Relaxed structures from a DFT study of Co on Cu's site at the 1/2⟨110⟩ edge dislocation in Cu (Fm-3m)

They can include metastable forms and reference structures, such as a clean host or a free molecule. Learned potentials proposed many of the starting structures, and made any amorphous part.

The defect in the dipole's cell (CoCu743, net moment 1 μB), relaxed in PBEsol with the first 504 atoms held:
744
Lattice="39.2928 0 0 0.0652 24.6673 2.1821 0 0 8.7284" pbc="T T T"
Cu 5.089 1.185 0.643
Cu 7.713 1.241 0.63
Cu 12.999 1.242 0.629
Cu 15.63 1.194 0.639
Cu 10.354 1.254 0.627
Cu 18.799 7.198 0.646
Cu 26.096 0.787 0.714
Cu 28.706 0.751 0.716
Cu 23.487 0.863 0.704
Cu 20.872 0.974 0.684
Cu 2.47 1.083 0.664
Cu 18.251 1.096 0.66
Cu 4.413 7.314 0.707
Cu 16.393 7.328 0.745
Cu 6.801 7.376 0.841
Cu 14.007 7.36 0.882
Cu 9.194 7.347 0.952
Cu 11.606 7.337 0.968
Cu 11.69 3.262 1.247
Cu 1.09 3.043 1.344
Cu 19.637 3.057 1.338
Cu 3.714 3.163 1.313
Cu 6.355 3.248 1.277
Cu 14.358 3.248 1.267
Cu 17.007 3.177 1.303
Cu 9.016 3.266 1.251
Cu 25.071 9.005 1.345
Cu 27.552 8.967 1.328
Cu 27.433 2.8 1.384
Cu 30.016 2.782 1.385
Cu 32.599 2.797 1.386
Cu 35.184 2.846 1.381
Cu 22.25 2.94 1.364
Cu 24.846 2.852 1.379
Cu 37.776 2.931 1.367
Cu 22.6 9.085 1.366
Cu 20.147 9.207 1.397
Cu 3.089 9.328 1.43
Cu 17.708 9.346 1.448
Cu 22.742 15.31 1.433
Cu 5.526 9.432 1.498
Cu 15.269 9.433 1.52
Cu 20.303 15.45 1.482
Cu 15.375 15.643 1.532
Cu 17.848 15.568 1.511
Cu 7.921 15.679 1.546
Cu 12.893 15.679 1.548
Cu 10.399 9.442 1.607
Cu 12.832 9.444 1.587
Cu 7.966 9.455 1.571
Cu 10.407 15.689 1.554
Cu 10.356 5.27 1.825
Cu 13.034 5.269 1.841
Cu 4.961 5.233 1.935
Cu 15.742 5.24 1.909
Cu 7.671 5.276 1.856
Cu 21.044 5.02 2.031
Cu 38.989 5.01 2.039
Cu 2.3 5.124 2.001
Cu 18.425 5.138 1.986
Cu 28.745 4.833 2.072
Cu 31.298 4.831 2.073
Cu 23.625 4.925 2.056
Cu 26.189 4.862 2.068
Cu 33.853 4.858 2.071
Cu 36.414 4.918 2.061
Cu 23.883 11.112 2.106
Cu 26.346 11.054 2.075
Cu 21.429 11.22 2.137
Cu 24.061 17.325 2.143
Cu 18.982 11.357 2.171
Cu 4.266 11.46 2.203
Cu 6.72 11.522 2.248
Cu 16.533 11.468 2.212
Cu 21.652 17.459 2.234
Cu 24.803 23.457 2.235
Cu 22.181 23.559 2.213
Cu 19.561 23.681 2.189
Cu 3.9 23.779 2.171
Cu 16.947 23.789 2.17
Cu 6.506 23.856 2.16
Cu 9.114 23.892 2.158
Cu 11.727 23.894 2.159
Cu 14.338 23.862 2.16
Cu 9.175 11.532 2.286
Cu 11.625 11.528 2.291
Cu 14.078 11.518 2.26
Cu 19.193 17.585 2.266
Cu 6.636 17.729 2.274
Cu 14.188 17.732 2.275
Cu 16.699 17.677 2.273
Cu 9.154 17.755 2.276
Cu 11.671 17.755 2.277
Cu 3.779 1.138 2.835
Cu 6.399 1.22 2.817
Cu 14.316 1.224 2.814
Cu 16.941 1.15 2.831
Cu 9.031 1.251 2.81
Cu 11.678 1.251 2.809
Cu 24.998 6.94 2.784
Cu 27.512 6.899 2.781
Cu 30.03 6.886 2.78
Cu 32.547 6.896 2.782
Cu 35.064 6.934 2.784
Cu 22.495 7.017 2.787
Cu 37.572 7.008 2.784
Cu 0.765 7.115 2.794
Cu 20.02 7.13 2.805
Cu 3.209 7.248 2.841
Cu 25.143 13.148 2.826
Cu 24.791 0.82 2.893
Cu 27.4 0.765 2.898
Cu 22.18 0.915 2.877
Cu 1.16 1.023 2.858
Cu 19.562 1.036 2.854
Cu 17.591 7.269 2.869
Cu 22.69 13.235 2.871
Cu 20.244 13.369 2.907
Cu 17.794 13.494 2.938
Cu 5.608 7.36 2.953
Cu 15.2 7.36 2.996
Cu 5.47 13.57 2.965
Cu 7.936 13.607 2.993
Cu 10.403 13.612 3.007
Cu 12.869 13.604 2.997
Cu 15.334 13.572 2.97
Cu 20.692 19.578 3.042
Cu 18.099 19.684 3.009
Cu 7.864 19.8 2.985
Cu 10.417 19.815 2.985
Cu 12.971 19.803 2.987
Cu 15.529 19.76 2.993
Cu 12.81 7.347 3.118
Cu 7.995 7.365 3.088
Cu 23.334 19.458 3.099
Cu 10.399 7.336 3.155
Cu 7.683 3.263 3.444
Cu 10.353 3.264 3.428
Cu 13.026 3.259 3.437
Cu 20.946 2.996 3.534
Cu 39.077 2.984 3.539
Cu 2.4 3.104 3.512
Cu 18.324 3.12 3.504
Cu 5.032 3.214 3.477
Cu 15.685 3.222 3.467
Cu 23.833 9.04 3.537
Cu 26.311 8.982 3.518
Cu 28.795 8.958 3.506
Cu 26.14 2.821 3.565
Cu 28.725 2.787 3.567
Cu 31.308 2.786 3.568
Cu 33.891 2.817 3.567
Cu 23.549 2.892 3.555
Cu 36.479 2.884 3.558
Cu 21.371 9.142 3.562
Cu 1.87 9.259 3.587
Cu 18.926 9.278 3.602
Cu 4.307 9.389 3.643
Cu 23.96 15.253 3.582
Cu 21.523 15.38 3.643
Cu 14.05 9.445 3.74
Cu 16.489 9.4 3.664
Cu 6.747 9.452 3.719
Cu 19.077 15.513 3.68
Cu 16.613 15.611 3.704
Cu 6.678 15.664 3.721
Cu 9.164 15.687 3.733
Cu 11.65 15.686 3.735
Cu 14.135 15.665 3.723
Cu 22.108 21.536 3.732
Cu 19.487 21.659 3.703
Cu 6.545 21.821 3.673
Cu 14.296 21.827 3.674
Cu 16.885 21.76 3.683
Cu 9.128 21.856 3.671
Cu 11.711 21.858 3.672
Cu 9.183 9.448 3.778
Cu 11.615 9.441 3.786
Cu 24.745 21.429 3.769
Cu 9.018 5.274 4.016
Cu 11.693 5.269 4.009
Cu 17.093 5.196 4.133
Cu 6.315 5.265 4.074
Cu 14.385 5.262 4.051
Cu 24.909 4.889 4.246
Cu 35.132 4.884 4.25
Cu 22.338 4.968 4.228
Cu 37.699 4.961 4.234
Cu 0.993 5.065 4.204
Cu 19.741 5.077 4.194
Cu 3.622 5.183 4.154
Cu 27.468 4.844 4.253
Cu 30.021 4.828 4.255
Cu 32.575 4.841 4.255
Cu 25.114 11.077 4.273
Cu 22.654 11.16 4.304
Cu 20.205 11.288 4.336
Cu 5.203 23.822 4.347
Cu 15.642 23.831 4.346
Cu 7.809 23.879 4.34
Cu 10.42 23.897 4.341
Cu 13.033 23.882 4.341
Cu 17.758 11.419 4.373
Cu 5.492 11.499 4.407
Cu 15.305 11.501 4.418
Cu 22.862 17.388 4.38
Cu 20.428 17.526 4.438
Cu 26.115 23.425 4.424
Cu 23.492 23.503 4.407
Cu 20.87 23.62 4.383
Cu 18.253 23.739 4.361
Cu 7.948 11.531 4.452
Cu 10.4 11.53 4.475
Cu 12.851 11.526 4.461
Cu 17.949 17.636 4.453
Cu 7.895 17.745 4.457
Cu 12.93 17.747 4.459
Cu 15.445 17.709 4.456
Cu 10.413 17.758 4.459
Cu 20.872 0.974 5.048
Cu 2.47 1.083 5.029
Cu 18.251 1.096 5.024
Cu 5.089 1.185 5.007
Cu 7.713 1.241 4.994
Cu 12.999 1.242 4.993
Cu 15.63 1.194 5.003
Cu 10.354 1.254 4.991
Cu 26.254 6.915 4.964
Cu 28.771 6.889 4.962
Cu 31.288 6.888 4.963
Cu 33.806 6.911 4.966
Cu 23.744 6.974 4.967
Cu 36.32 6.966 4.966
Cu 21.253 7.069 4.975
Cu 38.819 7.058 4.969
Cu 1.993 7.179 4.992
Cu 18.799 7.198 5.011
Cu 23.916 13.183 5.031
Cu 26.096 0.787 5.079
Cu 28.706 0.751 5.08
Cu 23.487 0.863 5.068
Cu 4.413 7.314 5.071
Cu 16.393 7.328 5.109
Cu 21.467 13.3 5.072
Cu 19.02 13.436 5.105
Cu 16.565 13.54 5.136
Cu 6.801 7.376 5.206
Cu 14.007 7.36 5.246
Cu 6.703 13.594 5.162
Cu 9.17 13.612 5.185
Cu 11.636 13.61 5.187
Cu 14.101 13.593 5.167
Cu 22.005 19.517 5.248
Cu 19.391 19.634 5.205
Cu 16.812 19.727 5.182
Cu 6.586 19.781 5.169
Cu 9.141 19.811 5.166
Cu 11.694 19.812 5.167
Cu 14.249 19.785 5.171
Cu 9.194 7.347 5.316
Cu 11.606 7.337 5.332
Cu 24.681 19.411 5.322
Cu 6.355 3.248 5.641
Cu 14.358 3.248 5.632
Cu 9.016 3.266 5.615
Cu 11.69 3.262 5.612
Cu 27.433 2.8 5.749
Cu 35.184 2.846 5.746
Cu 22.25 2.94 5.728
Cu 24.846 2.852 5.743
Cu 37.776 2.931 5.731
Cu 1.09 3.043 5.708
Cu 19.637 3.057 5.702
Cu 3.714 3.163 5.677
Cu 17.007 3.177 5.668
Cu 25.071 9.005 5.709
Cu 27.552 8.967 5.693
Cu 22.6 9.085 5.73
Cu 30.016 2.782 5.75
Cu 32.599 2.797 5.75
Cu 20.147 9.207 5.761
Cu 3.089 9.328 5.794
Cu 17.708 9.346 5.812
Cu 22.742 15.31 5.798
Cu 20.303 15.45 5.846
Cu 5.526 9.432 5.862
Cu 15.269 9.433 5.884
Cu 7.966 9.455 5.936
Cu 15.375 15.643 5.896
Cu 17.848 15.568 5.875
Cu 7.921 15.679 5.91
Cu 10.407 15.689 5.918
Cu 12.893 15.679 5.912
Cu 23.424 21.477 5.933
Cu 20.795 21.598 5.898
Cu 18.184 21.713 5.874
Cu 5.251 21.791 5.859
Cu 7.837 21.843 5.854
Cu 13.003 21.847 5.855
Cu 15.589 21.798 5.86
Cu 10.42 21.861 5.854
Cu 10.399 9.442 5.971
Cu 12.832 9.444 5.951
Cu 7.671 5.276 6.22
Cu 10.356 5.27 6.189
Cu 13.034 5.268 6.205
Cu 18.425 5.138 6.35
Cu 4.961 5.233 6.299
Cu 15.742 5.24 6.273
Cu 28.745 4.833 6.436
Cu 31.298 4.831 6.437
Cu 23.625 4.925 6.421
Cu 26.189 4.862 6.432
Cu 33.853 4.858 6.435
Cu 36.414 4.918 6.425
Cu 21.044 5.02 6.395
Cu 38.989 5.01 6.403
Cu 2.3 5.124 6.365
Cu 26.346 11.054 6.439
Cu 23.883 11.112 6.471
Cu 21.429 11.22 6.501
Cu 18.982 11.357 6.535
Cu 24.061 17.325 6.507
Cu 3.9 23.779 6.536
Cu 16.947 23.789 6.534
Cu 6.506 23.856 6.524
Cu 9.114 23.892 6.523
Cu 11.727 23.894 6.523
Cu 14.338 23.862 6.525
Cu 4.266 11.46 6.567
Cu 6.72 11.522 6.612
Cu 9.175 11.532 6.65
Cu 14.078 11.518 6.624
Cu 16.533 11.468 6.577
Cu 21.652 17.459 6.599
Cu 19.193 17.585 6.631
Cu 6.636 17.729 6.638
Cu 14.188 17.732 6.639
Cu 16.699 17.677 6.637
Cu 9.154 17.755 6.641
Cu 11.671 17.755 6.642
Cu 24.803 23.457 6.599
Cu 22.181 23.559 6.577
Cu 19.561 23.681 6.553
Cu 11.625 11.528 6.655
Cu 24.998 6.94 7.148
Cu 27.512 6.899 7.145
Cu 30.03 6.886 7.144
Cu 32.547 6.896 7.146
Cu 35.064 6.934 7.148
Cu 37.572 7.008 7.148
Cu 22.18 0.915 7.241
Cu 1.16 1.023 7.222
Cu 19.562 1.036 7.218
Cu 3.779 1.138 7.199
Cu 6.399 1.22 7.181
Cu 14.316 1.224 7.178
Cu 16.941 1.15 7.195
Cu 9.031 1.251 7.173
Cu 11.678 1.251 7.173
Cu 22.495 7.017 7.151
Cu 0.765 7.115 7.157
Cu 20.02 7.13 7.168
Cu 3.209 7.248 7.204
Cu 17.591 7.269 7.233
Cu 25.143 13.148 7.19
Cu 22.69 13.235 7.235
Cu 24.791 0.82 7.256
Cu 27.4 0.765 7.262
Cu 5.608 7.36 7.316
Cu 20.244 13.369 7.271
Cu 17.794 13.494 7.303
Cu 5.47 13.57 7.33
Cu 15.334 13.572 7.334
Cu 7.864 19.8 7.349
Cu 10.417 19.815 7.349
Cu 15.2 7.36 7.36
Cu 7.936 13.607 7.357
Cu 10.403 13.612 7.371
Cu 12.869 13.604 7.362
Cu 20.692 19.578 7.406
Cu 18.099 19.684 7.374
Cu 12.971 19.803 7.351
Cu 15.529 19.76 7.357
Cu 10.399 7.336 7.519
Cu 12.809 7.347 7.482
Cu 7.995 7.365 7.452
Cu 23.334 19.458 7.463
Cu 5.032 3.214 7.841
Cu 15.685 3.222 7.83
Cu 7.683 3.263 7.808
Cu 10.353 3.264 7.792
Cu 13.026 3.259 7.801
Cu 26.14 2.821 7.929
Cu 28.725 2.787 7.931
Cu 31.308 2.786 7.932
Cu 33.891 2.817 7.931
Cu 23.549 2.892 7.919
Cu 36.479 2.884 7.921
Cu 20.946 2.996 7.898
Cu 39.077 2.984 7.902
Cu 2.4 3.104 7.875
Cu 18.324 3.12 7.868
Cu 23.833 9.04 7.901
Cu 26.311 8.982 7.882
Cu 28.795 8.958 7.869
Cu 21.371 9.142 7.926
Cu 23.96 15.253 7.947
Cu 1.87 9.259 7.951
Cu 18.926 9.278 7.965
Cu 4.307 9.389 8.007
Cu 16.489 9.4 8.028
Cu 21.523 15.379 8.007
Cu 19.077 15.513 8.045
Cu 6.545 21.821 8.037
Cu 14.296 21.827 8.038
Cu 16.885 21.76 8.048
Cu 9.128 21.856 8.036
Cu 11.711 21.858 8.036
Cu 9.183 9.448 8.142
Cu 14.05 9.445 8.104
Cu 6.747 9.452 8.083
Cu 16.613 15.611 8.069
Cu 6.678 15.664 8.086
Cu 9.164 15.687 8.098
Cu 11.65 15.686 8.099
Cu 14.135 15.665 8.088
Cu 24.745 21.429 8.134
Cu 22.108 21.536 8.097
Cu 19.487 21.659 8.067
Cu 11.615 9.441 8.15
Cu 6.315 5.265 8.438
Cu 9.018 5.274 8.38
Cu 11.693 5.269 8.373
Cu 14.385 5.262 8.414
Cu 3.622 5.183 8.518
Cu 17.093 5.196 8.497
Cu 27.468 4.844 8.616
Cu 30.021 4.828 8.618
Cu 32.575 4.841 8.619
Cu 24.909 4.889 8.609
Cu 35.132 4.884 8.613
Cu 22.338 4.968 8.592
Cu 37.699 4.961 8.597
Cu 0.993 5.065 8.568
Cu 19.741 5.077 8.558
Cu 25.114 11.077 8.637
Cu 22.654 11.16 8.668
Cu 20.205 11.288 8.699
Cu 17.758 11.419 8.737
Cu 22.862 17.388 8.744
Cu 20.87 23.62 8.748
Cu 18.253 23.739 8.725
Cu 5.203 23.822 8.711
Cu 15.642 23.831 8.711
Cu 7.809 23.879 8.705
Cu 10.42 23.897 8.706
Cu 13.033 23.882 8.706
Cu 5.492 11.499 8.771
Cu 7.948 11.531 8.816
Cu 10.4 11.53 8.839
Cu 12.851 11.526 8.825
Cu 15.305 11.501 8.782
Cu 20.428 17.526 8.803
Cu 17.949 17.636 8.818
Cu 7.895 17.745 8.822
Cu 12.93 17.747 8.823
Cu 15.445 17.709 8.821
Cu 10.413 17.758 8.824
Cu 26.115 23.425 8.789
Cu 23.492 23.503 8.771
Cu 26.254 6.915 9.328
Cu 28.771 6.889 9.326
Cu 31.288 6.888 9.327
Cu 33.806 6.911 9.329
Cu 23.744 6.974 9.331
Cu 36.32 6.966 9.33
Cu 21.253 7.069 9.338
Cu 38.819 7.058 9.332
Cu 1.993 7.179 9.356
Cu 23.916 13.183 9.396
Cu 21.467 13.3 9.436
Cu 19.02 13.436 9.47
Cu 16.565 13.54 9.501
Cu 6.703 13.594 9.527
Cu 9.17 13.612 9.549
Cu 14.101 13.593 9.532
Cu 16.812 19.727 9.546
Cu 6.586 19.781 9.534
Cu 9.141 19.811 9.531
Cu 11.694 19.812 9.532
Cu 14.249 19.785 9.536
Cu 11.636 13.61 9.552
Cu 22.005 19.517 9.613
Cu 19.391 19.634 9.57
Cu 24.681 19.411 9.687
Cu 18.184 21.713 10.239
Cu 5.251 21.791 10.224
Cu 7.837 21.843 10.218
Cu 13.003 21.847 10.22
Cu 15.589 21.798 10.224
Cu 10.42 21.861 10.219
Cu 23.424 21.477 10.297
Cu 20.795 21.598 10.263
Cu 31.32 0.748 0.717
Cu 33.928 0.782 0.716
Cu 36.533 0.855 0.705
Cu 39.146 0.963 0.687
Cu 30.037 8.954 1.322
Cu 32.525 8.962 1.328
Cu 35.009 8.998 1.343
Cu 37.483 9.076 1.359
Cu 0.648 9.191 1.386
Cu 25.18 15.216 1.362
Cu 34.92 15.214 1.366
Cu 37.358 15.307 1.441
Cu 0.505 15.441 1.488
Cu 2.962 15.559 1.515
Cu 5.437 15.641 1.532
Cu 28.846 17.307 1.913
Cu 31.257 17.298 1.919
Cu 26.448 17.283 2.004
Cu 33.649 17.266 2.023
Cu 28.811 11.034 2.054
Cu 31.277 11.03 2.054
Cu 33.745 11.047 2.075
Cu 36.209 11.104 2.103
Cu 38.664 11.209 2.132
Cu 1.818 11.342 2.165
Cu 36.026 17.322 2.154
Cu 38.447 17.452 2.243
Cu 27.433 23.404 2.245
Cu 30.08 23.387 2.247
Cu 32.721 23.398 2.246
Cu 35.345 23.45 2.235
Cu 37.964 23.551 2.213
Cu 1.288 23.669 2.191
Cu 1.621 17.575 2.272
Cu 4.121 17.669 2.273
Cu 27.597 13.119 2.782
Cu 30.048 13.114 2.765
Cu 32.5 13.112 2.785
Cu 34.955 13.141 2.827
Cu 30.014 0.746 2.898
Cu 32.625 0.761 2.9
Cu 35.231 0.813 2.895
Cu 37.838 0.906 2.878
Cu 37.407 13.229 2.871
Cu 0.56 13.359 2.908
Cu 3.01 13.484 2.938
Cu 0.149 19.567 3.036
Cu 2.738 19.674 3.007
Cu 5.306 19.753 2.991
Cu 36.809 19.45 3.088
Cu 26.04 19.385 3.182
Cu 28.739 19.376 3.229
Cu 31.417 19.369 3.224
Cu 34.117 19.372 3.169
Cu 31.281 8.956 3.506
Cu 33.767 8.975 3.517
Cu 36.248 9.031 3.532
Cu 26.4 15.201 3.507
Cu 28.834 15.202 3.456
Cu 31.266 15.196 3.459
Cu 33.702 15.19 3.514
Cu 38.714 9.13 3.553
Cu 36.14 15.249 3.59
Cu 38.576 15.374 3.65
Cu 1.732 15.504 3.686
Cu 4.198 15.605 3.706
Cu 38.034 21.528 3.729
Cu 1.357 21.648 3.703
Cu 3.957 21.751 3.683
Cu 27.404 21.386 3.8
Cu 30.079 21.379 3.81
Cu 32.752 21.376 3.797
Cu 35.402 21.421 3.767
Cu 27.643 17.295 4.129
Cu 30.052 17.308 4.084
Cu 32.455 17.278 4.149
Cu 27.579 11.041 4.244
Cu 30.045 11.032 4.233
Cu 32.511 11.036 4.245
Cu 34.978 11.068 4.271
Cu 37.438 11.152 4.299
Cu 0.595 11.275 4.33
Cu 25.255 17.288 4.257
Cu 34.839 17.277 4.284
Cu 3.041 11.406 4.365
Cu 37.235 17.385 4.395
Cu 0.383 17.518 4.445
Cu 28.754 23.394 4.429
Cu 31.403 23.389 4.43
Cu 34.034 23.42 4.424
Cu 36.654 23.496 4.406
Cu 39.272 23.609 4.384
Cu 2.595 23.728 4.363
Cu 2.87 17.627 4.455
Cu 5.378 17.704 4.456
Cu 26.371 13.128 4.985
Cu 28.823 13.116 4.951
Cu 31.274 13.112 4.953
Cu 33.728 13.12 4.987
Cu 36.182 13.178 5.033
Cu 31.32 0.748 5.082
Cu 33.928 0.782 5.08
Cu 36.533 0.855 5.07
Cu 39.146 0.964 5.051
Cu 38.63 13.291 5.073
Cu 1.783 13.425 5.106
Cu 4.238 13.534 5.134
Cu 38.134 19.51 5.241
Cu 1.447 19.624 5.202
Cu 4.024 19.718 5.18
Cu 35.475 19.402 5.308
Cu 27.394 19.377 5.395
Cu 30.076 19.374 5.415
Cu 32.764 19.363 5.387
Cu 30.05 15.202 5.632
Cu 30.037 8.954 5.686
Cu 32.525 8.963 5.692
Cu 35.009 8.998 5.707
Cu 37.483 9.076 5.723
Cu 0.648 9.192 5.75
Cu 25.18 15.216 5.727
Cu 27.618 15.199 5.657
Cu 32.484 15.188 5.665
Cu 34.922 15.207 5.736
Cu 37.358 15.306 5.806
Cu 0.505 15.442 5.853
Cu 2.962 15.56 5.88
Cu 5.437 15.641 5.896
Cu 36.721 21.471 5.93
Cu 39.344 21.589 5.898
Cu 2.659 21.703 5.874
Cu 26.071 21.399 5.969
Cu 28.74 21.382 5.991
Cu 31.417 21.375 5.989
Cu 34.079 21.389 5.965
Cu 28.846 17.307 6.275
Cu 31.256 17.297 6.287
Cu 28.812 11.035 6.418
Cu 31.277 11.03 6.418
Cu 33.745 11.047 6.439
Cu 26.447 17.283 6.369
Cu 33.651 17.262 6.406
Cu 36.209 11.105 6.468
Cu 38.664 11.209 6.497
Cu 1.818 11.343 6.529
Cu 36.03 17.322 6.538
Cu 38.448 17.455 6.611
Cu 1.622 17.576 6.635
Cu 4.121 17.67 6.638
Cu 27.432 23.404 6.61
Cu 30.078 23.389 6.612
Cu 32.721 23.399 6.61
Cu 35.345 23.449 6.599
Cu 37.964 23.552 6.578
Cu 1.288 23.67 6.555
Cu 27.598 13.119 7.146
Cu 30.049 13.114 7.129
Cu 32.501 13.112 7.15
Cu 37.838 0.905 7.242
Cu 34.955 13.141 7.193
Cu 37.405 13.232 7.237
Cu 30.014 0.746 7.263
Cu 32.625 0.76 7.264
Cu 35.231 0.813 7.259
Cu 0.559 13.359 7.273
Cu 3.009 13.484 7.303
Cu 0.149 19.569 7.402
Cu 2.738 19.674 7.371
Cu 5.306 19.753 7.355
Cu 26.04 19.385 7.547
Cu 34.133 19.361 7.532
Cu 36.81 19.452 7.454
Cu 28.737 19.375 7.594
Cu 31.417 19.367 7.589
Cu 28.835 15.202 7.82
Cu 31.268 15.196 7.824
Cu 31.281 8.955 7.87
Cu 33.767 8.976 7.881
Cu 36.248 9.032 7.897
Cu 38.714 9.13 7.917
Cu 26.4 15.201 7.871
Cu 33.705 15.195 7.883
Cu 36.135 15.26 7.958
Cu 38.575 15.374 8.015
Cu 1.73 15.504 8.05
Cu 3.957 21.751 8.048
Cu 4.197 15.605 8.071
Cu 35.401 21.419 8.13
Cu 38.034 21.529 8.095
Cu 1.358 21.649 8.066
Cu 27.403 21.386 8.165
Cu 30.08 21.378 8.175
Cu 32.754 21.374 8.159
Cu 27.641 17.295 8.494
Cu 30.048 17.307 8.45
Cu 32.457 17.277 8.513
Cu 27.579 11.041 8.608
Cu 30.044 11.031 8.597
Cu 32.511 11.036 8.609
Cu 34.978 11.069 8.636
Cu 25.253 17.288 8.621
Cu 37.438 11.152 8.664
Cu 0.595 11.274 8.694
Cu 3.041 11.406 8.729
Co 34.832 17.271 8.65
Cu 39.273 23.61 8.748
Cu 2.595 23.728 8.727
Cu 37.226 17.387 8.758
Cu 0.384 17.517 8.809
Cu 2.87 17.627 8.82
Cu 5.379 17.704 8.82
Cu 28.755 23.393 8.794
Cu 31.402 23.389 8.794
Cu 34.034 23.417 8.789
Cu 36.653 23.494 8.771
Cu 26.37 13.128 9.348
Cu 28.823 13.115 9.316
Cu 31.273 13.111 9.317
Cu 33.727 13.12 9.352
Cu 36.182 13.179 9.397
Cu 38.63 13.292 9.437
Cu 1.784 13.424 9.471
Cu 4.239 13.533 9.498
Cu 4.023 19.717 9.544
Cu 38.134 19.508 9.606
Cu 1.447 19.623 9.566
Cu 32.774 19.36 9.744
Cu 35.473 19.391 9.666
Cu 27.394 19.377 9.76
Cu 30.076 19.373 9.778
Cu 27.618 15.199 10.022
Cu 30.05 15.202 9.997
Cu 32.482 15.187 10.029
Cu 2.658 21.703 10.238
Cu 26.071 21.399 10.333
Cu 34.082 21.388 10.329
Cu 36.718 21.47 10.295
Cu 39.344 21.589 10.261
Cu 28.74 21.382 10.354
Cu 31.422 21.371 10.35
